Relaxed structures from a DFT study of S on Ti's site in TiSi2 (Fddd)

They can include metastable forms and reference structures, such as a clean host or a free molecule. Learned potentials proposed many of the starting structures, and made any amorphous part.

A periodic cell (SSi64Ti31), relaxed in PBEsol:
96
Lattice="0 8.1787 -8.4994 0 -8.1787 -8.4994 -9.5211 8.1787 0" pbc="T T T"
Si -1.198 -0.711 -14.89
Ti -1.191 2.046 -14.869
Si -3.579 3.392 -14.879
Si -5.943 4.813 -14.908
Ti -8.333 6.149 -14.904
Si -8.324 8.88 -14.879
Si -0.014 -2.712 -12.779
Si -2.389 -1.328 -12.762
Ti -0.004 0.009 -12.764
Si -4.752 2.745 -12.76
Ti -7.139 4.097 -12.787
Ti -2.378 4.084 -12.764
Si -4.762 5.419 -12.777
Si -7.141 6.852 -12.776
Si -7.152 9.527 -12.759
Si -2.381 1.335 -12.746
Si -0.001 2.758 -12.746
Si -1.222 -4.798 -10.586
Ti -1.19 -2.031 -10.634
Si -3.57 -0.697 -10.647
Si -5.954 0.698 -10.641
Si -1.169 0.728 -10.615
Ti -8.319 2.027 -10.588
Ti -3.563 2.053 -10.622
Si -5.956 3.371 -10.648
Si -1.213 3.365 -10.615
Si -8.323 4.823 -10.632
Si -3.569 4.78 -10.644
Ti -5.952 6.136 -10.646
Ti -1.193 6.125 -10.635
Si -3.581 7.449 -10.631
Si -8.335 7.492 -10.644
Si -5.947 8.901 -10.648
Ti -8.341 10.219 -10.621
Si -8.333 12.969 -10.647
Si -2.384 -5.433 -8.473
Si -2.374 -2.763 -8.524
Si -4.763 -1.337 -8.528
Ti -7.158 0 -8.523
Ti -2.387 -0.03 -8.532
Si -9.52 1.348 -8.473
Si -4.787 1.358 -8.538
Si -7.141 2.767 -8.495
Ti -9.509 4.088 -8.506
Ti -4.763 4.085 -8.53
Si -7.133 5.422 -8.516
Si -2.404 5.408 -8.529
Si -4.77 6.849 -8.516
Si -9.499 6.863 -8.529
Si -0.008 6.856 -8.524
Ti -7.14 8.186 -8.53
Ti -2.394 8.183 -8.506
Si -4.763 9.504 -8.495
Si -7.116 10.914 -8.538
Ti -9.516 12.301 -8.532
Si -7.14 13.608 -8.528
Si -0.072 1.415 -8.406
Si -2.31 2.677 -8.405
Si -3.659 0.663 -6.462
Si -8.244 11.609 -6.462
Si -1.184 -3.375 -6.391
Ti -3.57 -2.056 -6.404
Si -1.168 -0.814 -6.437
Si -5.96 -0.72 -6.409
Ti -5.946 2.042 -6.386
Si -8.331 3.378 -6.377
Si -3.629 3.453 -6.412
Si -5.946 4.801 -6.396
Si -1.214 4.906 -6.436
Ti -8.332 6.112 -6.398
Ti -3.571 6.159 -6.398
Si -5.958 7.47 -6.396
Si -8.274 8.817 -6.412
Si -3.572 8.894 -6.377
Ti -5.957 10.229 -6.386
S -1.192 2.047 -5.48
Si -2.369 -1.374 -4.28
Ti -4.765 -0.004 -4.288
Ti -0.025 0.034 -4.275
Si -4.754 2.752 -4.253
Ti -7.135 4.096 -4.268
Ti -2.358 4.059 -4.274
Si -9.514 5.422 -4.263
Si -4.755 5.43 -4.276
Si -7.149 6.842 -4.276
Ti -4.768 8.176 -4.268
Si -7.149 9.52 -4.254
Si -2.544 1.113 -4.074
Si -9.36 11.158 -4.074
Si -3.566 4.808 -2.151
Ti -5.952 6.136 -2.152
Si -8.338 7.464 -2.151
Si -1.16 0.713 -2.087
Ti -3.585 2.067 -2.088
Si -5.95 3.395 -2.141
Ti -4.746 4.093 -0.023
